Relaxed surfaces of SbB3O6 (C2)

Miller indices refer to the conventional cell with roughly a = 7.1 Å, b = 5.1 Å, c = 6.5 Å, beta = 104.5°. A slab's termination, or an adsorbate's site, needn't be the most stable one. Unless it was free, the lattice is the bulk crystal's, which may come from another functional.

A (20-1) slab (24 B, 48 O and 8 Sb atoms), relaxed in r2SCAN:
80
Lattice="5.0161 0 0 0 12.8982 0 0 0 27.9451" pbc="T T F"
O 4.44 3.393 7.109
O 4.662 5.77 7.095
B 3.991 4.615 7.447
O 4.084 0.596 7.697
O 1.176 7.406 7.773
B 0.442 6.296 8.073
O 2.887 4.796 8.289
O 4.981 11.36 8.354
B 3.99 12.361 8.438
Sb 5.001 2.123 8.533
Sb 2.438 8.361 8.868
O 0.388 5.728 9.32
B 2.85 4.069 9.445
O 3.02 12.203 9.397
B 0.248 10.645 9.477
O 1.049 9.546 9.564
O 3.53 2.918 9.676
O 2.088 4.525 10.516
B 1.196 5.713 10.487
O 2.133 6.987 10.462
O 4.59 0.487 10.681
O 4.629 10.976 10.677
B 3.686 12.232 10.664
O 3.657 8.5 11.23
O 1.169 1.981 11.361
B 2.966 7.373 11.553
B 0.409 0.895 11.69
O 0.406 5.809 11.673
O 2.79 12.207 11.772
Sb 0.033 9.516 12.246
Sb 2.562 2.979 12.259
O 2.921 6.71 12.701
O 0.355 0.3 12.908
B 0.472 5.178 12.865
B 2.908 11.608 12.962
O 1.232 4.1 13.197
O 3.692 10.523 13.258
O 4.645 5.562 13.918
B 3.726 6.752 13.906
O 4.611 7.984 13.906
B 1.217 0.33 14.039
O 2.137 1.519 14.027
O 2.103 11.995 14.039
O 3.74 2.982 14.748
O 1.184 9.456 14.687
O 2.863 6.781 15.037
B 0.4 8.371 14.983
B 2.98 1.904 15.08
O 0.413 0.371 15.244
Sb 0.054 4.102 15.686
Sb 2.541 10.463 15.699
O 0.282 7.772 16.173
O 2.914 1.272 16.272
B 2.917 6.187 16.255
B 0.458 12.607 16.392
O 3.677 5.101 16.584
O 1.149 11.48 16.715
O 2.082 6.595 17.264
B 1.178 7.748 17.281
O 2.121 9.003 17.268
O 4.596 2.557 17.429
O 4.641 0.094 17.483
B 3.704 1.369 17.459
O 1.022 4.163 18.269
O 3.558 10.434 18.382
B 0.342 3.013 18.5
O 0.512 7.776 18.548
B 2.756 9.334 18.468
O 2.896 1.354 18.625
Sb 4.946 11.618 19.077
Sb 2.493 4.959 19.412
B 1.481 7.618 19.507
O 2.472 8.62 19.591
O 0.379 2.286 19.656
B 2.95 0.786 19.872
O 1.576 6.485 20.249
O 3.684 12.574 20.172
B 1.483 2.466 20.498
O 1.932 3.688 20.836
O 2.154 1.311 20.85

A (111) slab (12 B, 24 O and 4 Sb atoms), relaxed in r2SCAN with the first 18 atoms held:
40
Lattice="4.3555 0 0 1.475 8.013 0 0 0 26.0423" pbc="T T F"
B 2.912 2.037 10.865
O 1.503 2.239 11.071
B 0.753 3.341 11.208
O 3.708 3.276 11.186
O 1.192 4.606 11.476
B 5.646 7.933 11.508
Sb 2.974 5.433 11.605
O 3.358 0.965 11.714
O 1.739 7.139 12.573
O 3.172 4.831 13.469
B 1.499 7.442 14.029
O 4.445 7.644 14.235
O 0.819 0.667 14.351
B 2.22 0.733 14.373
O 2.659 1.997 14.64
B 2.757 5.325 14.672
Sb 4.441 2.825 14.77
O 1.945 6.37 14.879
O 3.391 1.826 7.199
O 2.53 5.766 7.666
O 4.702 4.832 7.762
B 3.911 5.944 7.799
B 1.701 4.7 7.907
O 4.32 7.202 7.985
B 2.893 2.422 8.26
Sb 0.073 0.308 8.364
O 2.122 3.529 8.424
O 3.183 1.698 9.454
O 1.642 7.441 10.285
O 3.194 4.507 15.728
O 4.61 2.134 16.669
B 2.931 4.832 17.219
O 1.515 5.038 17.368
O 3.713 6.02 17.545
B 5.085 6.111 17.555
Sb 1.228 0.528 17.801
O 5.515 7.409 17.828
B 4.145 2.676 17.932
O 3.314 3.693 18.024
O 4.588 1.853 18.931

A (001) slab (18 B, 36 O and 6 Sb atoms), relaxed in r2SCAN:
60
Lattice="5.0161 0 0 0 7.1219 0 0 0 32.8301" pbc="T T F"
O 0.841 2.118 7.566
O 3.876 6.253 7.768
Sb 0.596 0.064 7.857
B 0.413 2.451 8.814
O 2.316 4.88 8.943
B 3.091 5.996 8.881
O 4.798 1.238 9.321
O 0.486 3.501 9.622
O 2.924 6.937 9.861
B 1.378 4.571 9.997
B 3.723 0.898 10.308
O 0.522 5.75 10.329
O 2.9 2.04 10.507
O 2.142 4.164 11.282
B 2.95 3.035 11.399
B 0.403 6.51 11.44
O 4.501 0.454 11.507
O 3.695 3.015 12.553
O 1.063 6.389 12.62
Sb 4.967 1.719 13.349
Sb 2.511 5.269 13.317
O 3.524 0.575 14.027
O 1.177 4.017 14.066
B 2.831 0.522 15.2
O 4.534 2.939 15.238
B 0.386 4.044 15.182
O 2.045 6.489 15.272
O 2.795 1.469 16.149
O 0.313 5.009 16.107
B 3.644 2.602 16.42
B 1.136 6.146 16.41
O 0.287 0.157 16.682
O 2.821 3.739 16.723
B 0.323 1.104 17.63
O 4.553 2.258 17.559
B 2.894 4.703 17.648
O 2.026 5.809 17.592
O 1.016 1.05 18.803
O 3.685 4.73 18.764
Sb 0.003 3.479 19.513
Sb 2.459 7.028 19.481
O 3.571 2.358 20.21
O 1.187 5.732 20.278
O 1.993 1.171 21.323
B 2.911 2.238 21.391
B 0.442 5.713 21.431
O 4.65 4.583 21.548
O 0.392 6.708 22.323
B 1.215 0.728 22.522
O 3.03 2.997 22.501
B 3.886 4.177 22.833
O 0.416 1.81 22.969
O 2.994 5.246 23.208
O 2.29 0.387 23.509
B 0.583 2.752 23.949
O 4.824 3.867 23.887
B 2.921 6.296 24.016
Sb 3.104 1.561 24.973
O 1.368 2.495 25.062
O 3.349 6.629 25.264

A (20-1) slab (36 B, 72 O and 12 Sb atoms), relaxed in r2SCAN with the first 34 atoms held:
120
Lattice="5.0161 0 0 0 12.8982 0 0 0 34.7736" pbc="T T F"
O 3.697 3.011 14.723
O 1.188 9.46 14.723
B 2.955 1.908 15.035
B 0.447 8.357 15.035
O 0.392 0.364 15.142
O 2.9 6.813 15.142
Sb 0.055 4.047 15.68
Sb 2.563 10.496 15.68
O 2.9 1.28 16.217
O 0.392 7.729 16.217
B 2.955 6.185 16.324
B 0.447 12.634 16.324
O 3.697 5.082 16.636
O 1.188 11.531 16.636
O 4.636 0.119 17.391
B 3.737 1.328 17.387
O 4.636 2.537 17.383
O 2.128 6.568 17.391
B 1.229 7.777 17.387
O 2.128 8.986 17.383
O 1.188 4.023 18.138
O 3.697 10.472 18.138
B 0.447 2.92 18.449
B 2.955 9.369 18.449
O 2.9 1.375 18.556
O 0.392 7.824 18.556
Sb 2.563 5.058 19.094
Sb 0.055 11.507 19.094
O 0.392 2.292 19.632
O 2.9 8.741 19.632
B 2.955 0.747 19.739
B 0.447 7.197 19.739
O 1.188 6.094 20.05
O 3.697 12.543 20.05
O 4.405 3.397 7.112
O 4.678 5.77 7.12
B 3.986 4.625 7.462
O 4.113 0.568 7.676
O 1.211 7.394 7.794
B 0.455 6.3 8.099
O 2.885 4.82 8.31
O 0.021 11.339 8.344
B 4.031 12.327 8.412
Sb 4.981 2.116 8.528
Sb 2.482 8.329 8.899
O 0.38 5.755 9.355
O 3.052 12.15 9.36
B 2.832 4.074 9.452
B 0.3 10.629 9.473
O 1.107 9.535 9.575
O 3.495 2.91 9.667
O 2.073 4.53 10.53
B 1.187 5.725 10.52
O 2.138 6.987 10.518
O 4.608 0.474 10.615
B 3.715 12.206 10.626
O 4.671 10.958 10.668
O 1.149 2.001 11.324
O 3.696 8.472 11.263
B 0.421 0.887 11.627
B 2.971 7.374 11.611
O 0.39 5.818 11.704
O 2.824 12.196 11.735
Sb 2.542 2.987 12.241
Sb 0.066 9.509 12.262
O 0.39 0.258 12.823
O 2.897 6.752 12.785
B 0.448 5.178 12.891
B 2.938 11.604 12.929
O 1.202 4.089 13.204
O 3.716 10.52 13.239
B 1.222 0.313 13.975
O 2.133 1.519 13.967
O 4.627 5.562 13.951
B 3.739 6.773 13.97
O 4.633 7.977 13.969
O 2.13 11.993 14
O 2.125 1.128 20.805
B 1.23 2.332 20.804
O 2.119 3.543 20.822
O 4.641 7.586 20.807
B 3.73 8.791 20.799
O 4.638 10.01 20.774
O 1.208 11.483 21.535
O 3.71 5.016 21.57
B 0.43 10.399 21.845
B 2.956 3.927 21.882
O 0.389 2.353 21.988
O 2.898 8.847 21.951
Sb 0.033 6.118 22.532
Sb 2.574 12.494 22.512
O 0.316 9.807 23.039
O 2.899 3.287 23.069
B 2.929 8.218 23.146
B 0.463 1.731 23.162
O 3.657 7.104 23.449
O 1.188 0.633 23.511
B 1.207 9.797 24.148
O 2.163 11.045 24.106
O 4.581 4.574 24.244
O 2.1 8.631 24.159
O 4.646 2.118 24.255
B 3.695 3.38 24.254
O 0.986 6.195 25.107
O 3.615 12.467 25.199
B 0.324 5.031 25.322
B 2.808 11.374 25.301
O 2.888 3.35 25.419
O 0.544 9.853 25.414
Sb 4.99 0.776 25.875
Sb 2.472 6.989 26.245
B 1.523 9.675 26.362
O 2.529 10.664 26.429
O 0.377 4.285 26.464
B 2.963 2.805 26.675
O 3.719 1.711 26.979
O 1.605 8.537 27.098
B 1.477 4.48 27.311
O 2.17 3.335 27.654
O 1.897 5.708 27.662
